Relaxed surfaces of HfMg2Se4 (Cmmm)

Miller indices refer to the conventional cell with roughly a = 7.7 Å, b = 10.8 Å, c = 3.8 Å. A slab's termination, or an adsorbate's site, needn't be the most stable one. Unless it was free, the lattice is the bulk crystal's, which may come from another functional.

A (010) slab (6 Hf, 12 Mg and 24 Se atoms), relaxed in r2SCAN+rVV10:
42
Lattice="3.8081 0 0 0 15.4445 0 0 0 31.4155" pbc="T T F"
Se 1.904 1.843 7.518
Se 1.904 13.683 7.48
Hf 0 0.038 7.898
Se 0 7.71 9.722
Mg 1.904 13.391 10.139
Mg 1.904 2.066 10.196
Se 0 11.45 10.216
Se 0 3.996 10.301
Se 0 0.011 10.42
Mg 1.904 6.049 10.422
Mg 1.904 9.393 10.356
Hf 0 11.52 12.892
Se 1.904 13.399 12.89
Se 1.904 2.041 12.964
Hf 0 3.917 12.977
Se 1.904 9.628 12.988
Se 1.904 5.809 13.062
Se 0 11.574 15.58
Mg 1.904 13.505 15.62
Mg 1.904 1.931 15.708
Se 0 3.87 15.678
Mg 1.904 9.653 15.708
Se 0 15.436 15.737
Mg 1.904 5.801 15.795
Se 0 7.731 15.835
Se 1.904 9.678 18.427
Se 1.904 13.497 18.353
Hf 0 15.389 18.439
Se 1.904 1.82 18.451
Se 1.904 5.907 18.525
Hf 0 7.785 18.524
Se 0 3.851 20.995
Mg 1.904 13.257 20.994
Mg 1.904 9.913 21.06
Se 0 15.31 21.115
Mg 1.904 1.795 21.22
Se 0 7.855 21.2
Mg 1.904 5.914 21.277
Se 0 11.596 21.693
Hf 0 3.823 23.518
Se 1.904 2.018 23.897
Se 1.904 5.623 23.936

A (010) slab (3 Hf, 6 Mg and 12 Se atoms), relaxed in r2SCAN+rVV10 with the first 7 atoms held:
21
Lattice="3.8081 0 0 0 7.7223 0 0 0 28.7326" pbc="T T F"
Se 1.904 1.976 12.972
Hf 0 3.861 12.972
Se 1.904 5.747 12.972
Mg 1.904 1.931 15.708
Se 0 3.861 15.655
Mg 1.904 5.792 15.708
Se 0 0 15.761
Se 1.904 1.8 7.487
Se 1.904 5.922 7.487
Hf 0 0 7.862
Mg 1.904 1.978 10.176
Mg 1.904 5.744 10.176
Se 0 3.861 10.285
Se 0 0 10.403
Se 1.904 1.89 18.412
Se 1.904 5.833 18.412
Hf 0 0 18.494
Mg 1.904 2.143 21.029
Mg 1.904 5.579 21.029
Se 0 0 21.156
Se 0 3.861 21.661

A (201) slab (4 Hf, 8 Mg and 16 Se atoms), relaxed in r2SCAN+rVV10:
28
Lattice="7.704 0 0 -0.0689 7.7037 0 0 0 23.1973" pbc="T T F"
Se 5.561 5.611 7.094
Se 5.637 1.974 7.444
Se 1.924 5.654 7.444
Se 1.947 1.964 7.549
Mg 7.527 3.979 7.699
Mg 3.911 7.562 7.699
Hf 3.834 3.869 7.838
Mg 5.748 1.883 10.122
Mg 1.831 5.765 10.122
Hf 1.829 1.845 10.189
Se 3.782 0.021 10.317
Se -0.013 3.782 10.317
Se 7.614 7.683 10.279
Se 3.77 3.804 10.37
Se 5.748 5.799 12.827
Se 1.903 1.92 12.919
Se 5.805 1.879 12.88
Se 1.827 5.821 12.88
Hf 0.053 0.054 13.009
Mg 3.838 0.017 13.075
Mg -0.018 3.838 13.075
Hf 5.683 5.734 15.359
Mg 5.606 2.041 15.498
Mg 1.991 5.624 15.498
Se 7.571 7.639 15.648
Se 7.594 3.949 15.753
Se 3.881 7.629 15.753
Se 3.956 3.992 16.103

A (130) slab (8 Hf, 16 Mg and 32 Se atoms), relaxed in r2SCAN+rVV10 with the first 18 atoms held:
56
Lattice="7.6163 0 0 0 12.8108 0 0 0 28.1936" pbc="T T F"
Se 0 1.146 12.352
Se 3.808 1.146 12.352
Se 1.904 7.533 12.419
Se 5.712 7.533 12.419
Hf 0 5.828 13.224
Hf 3.808 5.828 13.224
Mg 1.904 12.234 13.224
Mg 5.712 12.234 13.224
Se 1.904 4.124 14.03
Se 5.712 4.124 14.03
Se 0 10.511 14.097
Se 3.808 10.511 14.097
Mg 1.904 8.743 14.873
Mg 5.712 8.743 14.873
Se 1.904 0.551 15.717
Se 5.712 0.551 15.717
Se 0 6.974 15.65
Se 3.808 6.974 15.65
Se 0 11.231 7.594
Se 0 7.539 8.638
Se 3.808 8.076 8.66
Mg 1.64 9.528 8.706
Mg 5.976 9.528 8.706
Se 1.921 1.611 9.041
Se 5.695 1.611 9.041
Hf 0 12.722 9.712
Mg 1.985 6.534 9.972
Mg 5.632 6.534 9.972
Hf 3.808 0.16 10.069
Se 3.808 4.708 10.74
Se 1.976 11.13 10.74
Se 5.641 11.13 10.74
Se 0 4.69 10.791
Mg 1.82 2.884 11.47
Mg 5.796 2.884 11.47
Mg 1.914 5.308 16.547
Mg 5.702 5.308 16.547
Hf 0 11.654 16.532
Hf 3.808 11.658 16.492
Se 0 3.397 17.21
Se 3.808 3.443 17.21
Se 1.912 9.931 17.301
Se 5.704 9.931 17.301
Mg 1.853 1.723 18.282
Mg 5.764 1.723 18.282
Se 3.808 0.097 18.866
Se 1.896 6.311 19.054
Se 5.72 6.311 19.054
Se 0 12.56 19.106
Hf 0 4.522 19.5
Hf 3.808 4.538 19.496
Mg 2.205 10.977 19.736
Mg 5.411 10.977 19.736
Se 1.901 3.055 20.608
Se 5.716 3.055 20.608
Se 3.808 9.815 21.154
